Relaxed structures: amorphous Fe67Ta19Si14

A learned potential made each cell by melting and quenching, and DFT then relaxed it at 0 K.

A cell of the glass, with its volume free (Fe65Si14Ta18), relaxed in r2SCAN:
97
Lattice="10.7762 0 0 0 10.7762 0 0 0 10.7762" pbc="T T T"
Fe 0.02 5.362 0.309
Si 2.033 9.423 0.287
Fe 1.603 3.606 0.362
Fe 6.834 9.197 0.427
Fe 10.01 3.049 0.465
Fe 6.551 5.008 0.581
Ta 0.707 0.787 0.788
Fe 3.367 2.033 0.779
Si 2.391 6.103 0.833
Fe 9.034 6.999 0.916
Ta 4.518 8.453 0.943
Fe 8.832 0.619 1.008
Ta 7.542 2.822 1.736
Fe 0.137 9.162 1.745
Ta 5.649 0.499 1.843
Fe 4.556 5.821 1.771
Si 6.733 7.205 1.757
Fe 3.094 10.725 1.78
Fe 5.162 3.334 1.937
Si 8.594 9.284 2.129
Si 2.994 3.849 2.287
Fe 0.375 6.723 2.29
Fe 2.446 8.123 2.416
Fe 0.751 4.346 2.55
Fe 9.263 4.846 2.603
Si 9.884 2.27 2.672
Fe 1.446 2.011 2.859
Ta 6.772 5.141 3.387
Fe 8.967 7.213 3.447
Fe 3.701 1.587 3.503
Fe 2.62 5.974 3.465
Fe 6.622 9.026 3.454
Fe 4.197 9.554 3.494
Fe 10.449 0.089 3.585
Fe 4.945 7.292 3.594
Ta 7.896 0.617 3.702
Fe 1.884 10.275 3.696
Si 5.984 2.55 3.976
Fe 4.443 4.399 4.082
Fe 0.408 8.25 4.186
Fe 8.256 3.055 4.427
Fe 2.227 3.693 4.564
Fe 5.533 0.279 4.684
Fe 0.412 5.853 4.658
Si 9.131 9.288 4.866
Ta 10.593 3.159 5.058
Si 1.745 1.413 5.245
Fe 8.902 5.195 5.23
Ta 2.73 7.972 5.173
Ta 7.202 7.196 5.42
Fe 4.731 6.095 5.625
Fe 3.413 10.597 5.557
Fe 9.292 0.776 5.894
Fe 5.094 8.743 5.921
Fe 6.915 1.699 6.026
Fe 7.186 9.863 6.032
Ta 4.172 2.513 6.09
Fe 0.884 9.958 6.083
Ta 6.476 4.314 6.158
Fe 2.481 5.405 6.175
Fe 9.769 7.375 6.197
Fe 0.07 5.112 7.001
Fe 1.81 3.29 7.178
Fe 5.18 0.205 7.267
Fe 0.323 1.383 7.254
Fe 1.233 7.551 7.265
Ta 8.695 3.033 7.355
Fe 3.09 9.345 7.543
Fe 9.747 9.624 7.545
Fe 2.65 0.891 7.571
Fe 8.318 5.684 7.64
Fe 3.74 7.078 7.581
Si 6.046 6.537 7.739
Fe 4.322 4.702 7.82
Fe 7.873 8.185 7.757
Si 7.688 0.33 7.865
Fe 5.992 2.292 8.2
Ta 5.558 8.92 8.811
Si 3.632 2.735 8.943
Ta 10.065 6.89 8.897
Fe 1.069 10.034 8.887
Fe 10.507 3.856 9.044
Fe 6.512 4.533 8.989
Ta 2.029 5.411 9.008
Ta 9.731 1.074 9.286
Fe 1.41 2.039 9.399
Fe 2.894 7.982 9.529
Ta 3.855 0.164 9.884
Fe 7.902 2.723 9.871
Fe 4.718 6.399 9.865
Fe 7.256 7.013 9.946
Si 6.849 0.498 10.156
Si 8.64 4.96 10.158
Ta 9.255 9.261 10.244
Fe 5.55 2.461 10.589
Fe 3.968 4.339 10.717
Fe 0.743 7.61 10.749

A cell of the glass, with its volume free (Fe69Si14Ta20), relaxed in r2SCAN:
103
Lattice="11.0182 0 0 0 11.0182 0 0 0 11.0182" pbc="T T T"
Fe 7.663 1.929 0.068
Fe 2.823 9.758 0.253
Si 0.216 3.949 0.442
Fe 5.462 8.474 0.549
Fe 7.367 10.216 0.543
Fe 2.664 3.284 0.62
Fe 9.768 6.057 0.612
Si 9.471 0.327 0.745
Fe 0.946 1.525 0.723
Ta 5.116 2.489 0.841
Ta 4.61 5.235 0.751
Fe 7.997 7.841 0.79
Fe 5.237 0.1 1.209
Fe 0.33 10.019 1.498
Ta 7.414 4.244 1.647
Fe 9.807 2.405 1.805
Ta 1.766 5.728 1.838
Fe 3.061 1.043 2.06
Fe 10.75 7.607 2.106
Fe 1.988 8.385 2.119
Fe 6.404 6.635 2.174
Fe 7.429 0.954 2.257
Fe 4.152 7.226 2.291
Si 3.988 9.548 2.275
Fe 8.896 9.55 2.304
Fe 1.246 3.104 2.521
Ta 10.083 4.814 2.815
Fe 3.534 3.82 2.902
Fe 8.593 7.169 2.894
Fe 6.39 9.211 2.894
Si 0.669 0.787 2.997
Ta 5.582 2.266 3.6
Fe 5.688 4.808 3.584
Si 8.386 2.73 3.74
Fe 2.133 10.148 3.749
Fe 9.385 0.395 3.775
Fe 4.603 0.012 3.878
Fe 10.897 9.254 3.886
Si 3.589 5.92 4.088
Fe 10.827 2.524 4.259
Fe 1.553 7.348 4.265
Fe 1.486 4.579 4.457
Fe 7.78 5.679 4.491
Fe 10.242 6.711 4.526
Fe 5.842 7.258 4.525
Fe 3.752 8.522 4.49
Ta 2.551 1.904 4.601
Fe 7.226 0.5 4.844
Ta 8.18 8.739 4.983
Fe 9.844 4.331 5.335
Si 5.717 9.619 5.388
Si 4.247 3.63 5.515
Ta 0.363 0.207 5.625
Si 3.161 10.672 5.842
Ta 7.154 3.599 5.89
Fe 5.079 1.255 6.03
Fe 9.234 1.989 5.978
Si 10.473 8.507 6.137
Fe 5.442 5.488 6.158
Fe 3.316 6.532 6.267
Fe 0.87 2.995 6.49
Ta 0.788 5.977 6.497
Fe 1.787 8.749 6.485
Fe 8.942 10.684 6.514
Ta 9.034 6.306 6.807
Fe 4.124 8.597 6.953
Si 7.155 1.284 7.111
Ta 6.515 7.556 7.157
Fe 3.409 2.185 7.49
Fe 2.782 4.573 7.61
Fe 6.563 10.086 7.569
Fe 1.781 0.523 7.699
Fe 5.413 3.575 7.705
Fe 9.851 3.784 7.681
Fe 8.757 8.743 7.909
Fe 10.828 10.015 7.923
Fe 4.283 10.845 7.92
Si 10.471 1.41 7.953
Fe 7.365 5.087 8.298
Fe 0.004 7.754 8.343
Fe 2.345 7 8.503
Fe 8.002 2.748 8.647
Ta 4.76 6.003 8.87
Fe 2.318 9.373 8.889
Fe 5.683 1.65 9.048
Ta 8.412 0.087 9.238
Ta 1.358 2.841 9.216
Ta 11.016 5.387 9.232
Fe 4.622 8.573 9.217
Fe 8.861 6.887 9.446
Si 3.951 3.497 9.618
Fe 7.06 8.58 9.655
Si 5.664 10.52 9.973
Ta 0.477 10.944 10.005
Ta 3.256 0.932 10.11
Fe 6.304 3.884 10.055
Fe 9.977 2.215 10.2
Fe 2.334 5.231 10.199
Fe 8.796 4.271 10.426
Fe 9.577 9.105 10.569
Fe 6.915 6.116 10.659
Ta 0.812 7.898 10.728
Fe 3.26 7.339 10.945

A cell of the glass, with its volume free (Fe65Si14Ta18), relaxed in r2SCAN:
97
Lattice="10.7917 0 0 0 10.7917 0 0 0 10.7917" pbc="T T T"
Fe 4.054 9.229 0.045
Ta 1.502 1.917 0.089
Ta 10.358 8.486 0.343
Fe 5.813 2.233 0.384
Ta 3.857 6.58 0.37
Fe 8.052 3.551 0.628
Fe 6.05 4.689 0.557
Fe 8.814 6.087 0.764
Fe 6.511 8.728 0.85
Fe 9.845 1.76 0.926
Fe 0.934 6.442 0.997
Ta 10.464 4.121 1.327
Fe 8.478 10.217 1.307
Si 2.071 8.542 1.448
Si 7.641 1.501 1.627
Fe 2.13 4.295 1.731
Fe 2.763 0.016 1.856
Fe 3.64 2.283 1.923
Fe 0.28 10.658 1.907
Ta 5.384 0.184 1.996
Si 4.371 4.694 2.184
Fe 8.893 7.904 2.277
Ta 6.545 6.457 2.486
Fe 1.096 2.193 2.778
Ta 4.399 8.362 2.79
Ta 6.558 3.439 3.02
Fe 10.493 6.244 2.956
Fe 8.594 4.95 3.12
Fe 9.353 2.175 3.249
Fe 6.977 9.083 3.168
Ta 2.328 6.373 3.271
Fe 0.309 8.541 3.332
Fe 9.335 10.094 3.703
Fe 7.248 0.756 3.857
Fe 2.331 9.55 3.907
Fe 5.004 1.85 3.969
Fe 3.076 3.666 3.995
Si 2.815 1.123 4.076
Fe 4.61 5.924 4.21
Ta 0.304 4.193 4.404
Fe 0.396 0.792 4.736
Ta 8.775 7.337 4.73
Fe 6.056 7.68 4.885
Ta 4.974 10.209 4.928
Si 6.987 5.421 4.978
Fe 8.303 3.33 5.123
Fe 0.581 6.79 5.199
Fe 5.099 3.894 5.264
Si 7.571 9.627 5.328
Fe 8.844 0.9 5.668
Fe 2.663 5.279 5.844
Ta 3.201 8.03 5.784
Si 6.452 1.987 5.863
Fe 1.909 2.531 5.996
Fe 0.21 9.263 6.017
Fe 2.381 10.742 6.123
Fe 4.195 1.468 6.252
Fe 10.32 2.602 6.543
Fe 4.954 6.117 6.568
Fe 9.007 4.807 6.919
Fe 0.586 4.95 6.944
Si 5.578 8.486 6.987
Fe 6.668 4.288 7.098
Si 9.874 7.124 7.084
Fe 7.319 6.673 7.197
Fe 8.3 8.836 7.36
Ta 4.122 3.692 7.499
Fe 1.399 7.198 7.452
Ta 6.711 0.007 7.61
Fe 7.995 2.449 7.672
Fe 0.761 0.783 7.878
Fe 9.3 0.38 7.952
Si 1.994 9.372 7.979
Fe 4.217 10.158 8.123
Fe 1.632 3.381 8.339
Fe 2.935 1.385 8.386
Fe 3.817 7.755 8.494
Si 2.755 5.637 8.631
Fe 10.54 8.959 8.608
Fe 5.313 1.717 8.661
Fe 5.359 5.789 8.908
Ta 10.033 2.938 9.221
Fe 6.084 8.425 9.246
Si 6.353 3.599 9.334
Fe 8.198 4.944 9.303
Ta 10.617 5.966 9.366
Fe 8.509 7.404 9.365
Si 8.215 9.727 9.67
Fe 7.915 1.427 9.896
Fe 1.833 7.694 9.865
Fe 10.267 0.188 10.128
Fe 6.069 10.704 10.24
Ta 3.814 3.667 10.342
Fe 1.785 10.156 10.251
Fe 1.508 4.599 10.356
Fe 3.869 0.86 10.564
Si 6.703 6.653 10.616

A cell of the glass, with its volume free (Fe69Si14Ta20), relaxed in r2SCAN:
103
Lattice="11.0168 0 0 0 11.0168 0 0 0 11.0168" pbc="T T T"
Fe 1.885 10.473 0.139
Fe 4.084 3.002 0.194
Fe 3.395 6.89 0.241
Fe 0.168 4.14 0.255
Si 5.818 1.387 0.433
Si 8.754 3.792 0.537
Ta 10.126 1.623 0.637
Ta 10.292 9.901 0.624
Fe 6.315 3.896 0.657
Fe 8.095 8.489 0.662
Fe 8.626 6.032 0.808
Ta 5.998 6.805 0.958
Fe 4.047 9.221 1.107
Fe 7.768 11.005 1.152
Fe 1.57 8.273 1.316
Fe 3.301 1.202 1.624
Fe 1.264 2.689 1.816
Fe 4.401 5.065 1.947
Ta 1.597 5.526 1.931
Fe 10.262 7.525 1.878
Fe 0.957 0.286 2.089
Fe 7.712 2.198 2.11
Fe 5.238 10.993 2.159
Fe 10.017 3.589 2.429
Fe 6.32 8.96 2.404
Fe 5.344 2.594 2.517
Fe 3.683 7.407 2.669
Si 8.706 9.548 2.833
Fe 7.854 7.236 2.857
Ta 7.186 4.684 2.989
Fe 3.13 3.361 3.098
Fe 0.076 9.348 3.133
Ta 2.751 9.894 3.216
Fe 9.845 5.706 3.272
Ta 9.969 1.015 3.357
Fe 7.063 0.228 3.673
Fe 1.114 7.058 3.83
Fe 2.027 1.474 3.911
Ta 0.781 3.971 4.187
Si 3.031 5.556 4.204
Fe 5.594 6.783 4.187
Fe 9.723 7.89 4.331
Fe 4.96 9.693 4.288
Fe 4.416 1.32 4.377
Fe 4.894 4.128 4.41
Fe 6.601 2.408 4.68
Si 0.855 10.622 4.837
Ta 9.073 3.528 4.948
Fe 8.147 6.254 4.991
Fe 3.128 7.893 5.065
Ta 7.268 8.908 5.097
Fe 9.627 10.136 5.261
Si 8.296 1.037 5.494
Fe 0.39 1.723 5.538
Si 10.51 5.968 5.59
Si 6.691 4.606 5.781
Fe 0.702 8.331 5.773
Ta 2.795 3.189 5.955
Ta 3.074 10.792 6.153
Fe 5.933 0.201 6.341
Fe 1.75 5.834 6.424
Fe 4.936 8.617 6.39
Ta 4.269 5.941 6.541
Fe 5.134 2.934 6.725
Fe 6.686 6.948 6.771
Fe 9.084 8.028 6.759
Fe 10.951 3.814 6.868
Si 10.027 1.378 7.246
Fe 0.253 10.156 7.261
Ta 8.698 5.233 7.397
Fe 8.442 10.7 7.4
Ta 7.613 2.574 7.526
Fe 2.59 8.399 7.481
Fe 1.352 1.848 7.784
Fe 6.834 9.17 7.908
Fe 6.033 5.016 8.071
Ta 0.007 6.996 8.064
Fe 3.936 1.488 8.288
Fe 4.568 10.071 8.274
Fe 3.462 3.878 8.501
Fe 5.036 7.498 8.715
Fe 2.248 10.71 8.727
Fe 1.102 4.47 8.777
Fe 2.782 6.339 8.813
Fe 9.409 9.167 8.936
Fe 6.344 0.602 9.046
Ta 9.97 2.928 9.237
Fe 0.007 0.318 9.346
Si 5.648 3.016 9.308
Ta 7.682 7.096 9.301
Fe 0.892 8.81 9.615
Fe 7.58 4.531 9.713
Fe 9.911 5.388 9.764
Si 8.643 0.167 9.874
Si 3.282 8.809 9.87
Fe 4.905 5.287 10.13
Ta 1.829 2.03 10.303
Fe 7.658 2.14 10.385
Fe 4.035 0.199 10.472
Si 9.988 7.583 10.532
Ta 6.049 9.43 10.497
Fe 1.007 6.455 10.601
Si 2.58 4.663 10.667
